Relaxed crystal structures

NaGaMo3O8 (P63mc), relaxed in r2SCAN+U:
{"group": "P6_3mc", "cell": {"a": 5.827, "c": 9.99}, "sites": [["Ga", "2b", "1/3", "2/3", 0], ["Na", "2b", "1/3", "2/3", 0.4281], ["Mo", "6c", 0.1423, 0.8577, 0.6907], ["O", "2a", 0, 0, 0.0471], ["O", "2b", "1/3", "2/3", 0.809], ["O", "6c", 0.1585, 0.8415, 0.3063], ["O", "6c", 0.4985, 0.5015, 0.5821]]}

LiScMo3O8 (P63mc), relaxed in r2SCAN+U:
{"group": "P6_3mc", "cell": {"a": 5.75, "c": 10.078}, "sites": [["Li", "2b", "1/3", "2/3", 0], ["Sc", "2b", "1/3", "2/3", 0.4426], ["Mo", "6c", 0.147, 0.853, 0.6987], ["O", "2a", 0, 0, 0.0581], ["O", "2b", "1/3", "2/3", 0.8008], ["O", "6c", 0.1674, 0.8326, 0.3146], ["O", "6c", 0.4877, 0.5123, 0.584]]}

KScMo3O8 (P63mc), relaxed in r2SCAN+U:
{"group": "P6_3mc", "cell": {"a": 5.936, "c": 13.457}, "sites": [["Sc", "2a", 0, 0, 0.25], ["K", "2b", "1/3", "2/3", 0.4957], ["Mo", "6c", 0.4805, 0.5195, 0.2351], ["O", "2b", "1/3", "2/3", 0.13], ["O", "2b", "1/3", "2/3", 0.8049], ["O", "6c", 0.1745, 0.8255, 0.3263], ["O", "6c", 0.8325, 0.1675, 0.1656]]}

ZnMnMo3O8 (P63mc), relaxed in r2SCAN+U:
{"group": "P6_3mc", "cell": {"a": 5.79, "c": 10.09}, "sites": [["Mn", "2b", "1/3", "2/3", 0], ["Zn", "2b", "1/3", "2/3", 0.4347], ["Mo", "6c", 0.1459, 0.8541, 0.7011], ["O", "2a", 0, 0, 0.0607], ["O", "2b", "1/3", "2/3", 0.8016], ["O", "6c", 0.1672, 0.8328, 0.316], ["O", "6c", 0.4854, 0.5146, 0.5879]]}

ScMo3O7(OH) (P63mc), relaxed in r2SCAN+U:
{"group": "P6_3mc", "cell": {"a": 5.807, "c": 9.909}, "sites": [["H", "2b", "1/3", "2/3", 0.9085], ["Sc", "2b", "1/3", "2/3", 0.4434], ["Mo", "6c", 0.1453, 0.8547, 0.6965], ["O", "2a", 0, 0, 0.0543], ["O", "2b", "1/3", "2/3", 0.8101], ["O", "6c", 0.1652, 0.8348, 0.3147], ["O", "6c", 0.4841, 0.5159, 0.5874]]}

SrMgMo3O8 (P63mc), relaxed in r2SCAN+U:
{"group": "P6_3mc", "cell": {"a": 5.83, "c": 12.376}, "sites": [["Mg", "2a", 0, 0, 0.25], ["Sr", "2b", "1/3", "2/3", 0.5013], ["Mo", "6c", 0.4809, 0.5191, 0.2405], ["O", "2b", "1/3", "2/3", 0.1244], ["O", "2b", "1/3", "2/3", 0.8195], ["O", "6c", 0.1715, 0.8285, 0.3399], ["O", "6c", 0.8296, 0.1704, 0.1596]]}

BaMgMo3O8 (P63mc), relaxed in r2SCAN+U:
{"group": "P6_3mc", "cell": {"a": 5.834, "c": 13.14}, "sites": [["Mg", "2a", 0, 0, 0.25], ["Ba", "2b", "1/3", "2/3", 0.5012], ["Mo", "6c", 0.481, 0.519, 0.2408], ["O", "2b", "1/3", "2/3", 0.1309], ["O", "2b", "1/3", "2/3", 0.8161], ["O", "6c", 0.1711, 0.8289, 0.3341], ["O", "6c", 0.8301, 0.1699, 0.1653]]}

BaMgMo3O8 (P63mc), relaxed in r2SCAN:
{"group": "P6_3mc", "cell": {"a": 5.824, "c": 13.127}, "sites": [["Mg", "2a", 0, 0, 0.25], ["Ba", "2b", "1/3", "2/3", 0.5009], ["Mo", "6c", 0.4808, 0.5192, 0.2407], ["O", "2b", "1/3", "2/3", 0.1315], ["O", "2b", "1/3", "2/3", 0.8161], ["O", "6c", 0.1712, 0.8288, 0.3344], ["O", "6c", 0.83, 0.17, 0.1648]]}
